Relaxed point defects in Ca3Se2As2AlNa (P2/m)

Each is one defect in a periodic cell, named by the atoms that it adds and removes. Nearby atoms may have rearranged, and its site needn't be the most stable one. Unless it was free, the lattice is the bulk crystal's, which may come from another functional.

One Se vacancy (Al8As16Ca24Na8Se15), relaxed in r2SCAN+rVV10:
71
Lattice="7.5785 -8.3902 -0.0785 7.5785 8.3902 -0.0785 12.5037 0 13.6409" pbc="T T T"
Ca 15.153 0 -0.152
Ca 7.578 -4.194 -0.073
Ca 11.368 -2.102 -0.111
Ca 7.587 0 -0.07
Ca 11.368 2.102 -0.111
Ca 7.578 4.194 -0.073
Ca 3.792 -2.073 -0.011
Ca 3.792 2.073 -0.011
Se 12.666 -4.21 1.517
Se 12.665 0 1.515
Se 12.666 4.21 1.517
Se 8.849 -6.291 1.622
Se 8.853 -2.096 1.619
Se 8.853 2.096 1.619
Se 8.849 6.291 1.622
Ca 17.753 0 3.123
Ca 10.193 -4.192 3.2
Ca 13.929 -2.1 3.238
Ca 10.193 0 3.201
Ca 13.929 2.1 3.238
Ca 10.193 4.192 3.2
Ca 6.353 -2.085 3.308
Ca 6.353 2.085 3.308
As 11.523 -6.298 4.891
As 11.521 -2.097 4.909
As 11.521 2.097 4.909
As 11.523 6.298 4.891
As 14.946 -4.203 5.092
As 14.945 0 5.096
As 14.946 4.203 5.092
As 7.371 0 5.165
Na 16.5 -2.099 5.762
Al 20.211 0 5.77
Na 16.5 2.099 5.762
Al 12.627 -4.196 5.86
Na 8.928 -2.096 5.854
Al 12.627 0 5.866
Na 8.928 2.096 5.854
Al 12.627 4.196 5.86
Al 15.031 -4.198 7.626
Na 18.732 -2.097 7.633
Al 15.031 0 7.63
Na 18.732 2.097 7.633
Al 15.031 4.198 7.626
Na 11.159 -2.1 7.724
Al 7.455 0 7.707
Na 11.159 2.1 7.724
As 20.293 0 8.311
As 12.714 -4.2 8.394
As 12.71 0 8.4
As 12.714 4.2 8.394
As 16.138 -6.29 8.587
As 16.138 -2.097 8.579
As 16.138 2.097 8.579
As 16.138 6.29 8.587
Ca 21.306 -2.098 10.177
Ca 21.306 2.098 10.177
Ca 17.459 -4.189 10.298
Ca 13.729 -2.099 10.255
Ca 17.461 0 10.295
Ca 13.729 2.099 10.255
Ca 17.459 4.189 10.298
Ca 9.888 0 10.371
Se 18.806 -6.29 11.874
Se 18.8 -2.087 11.89
Se 22.569 0 11.903
Se 18.8 2.087 11.89
Se 18.806 6.29 11.874
Se 14.998 -4.183 11.988
Se 14.998 0 11.986
Se 14.998 4.183 11.988
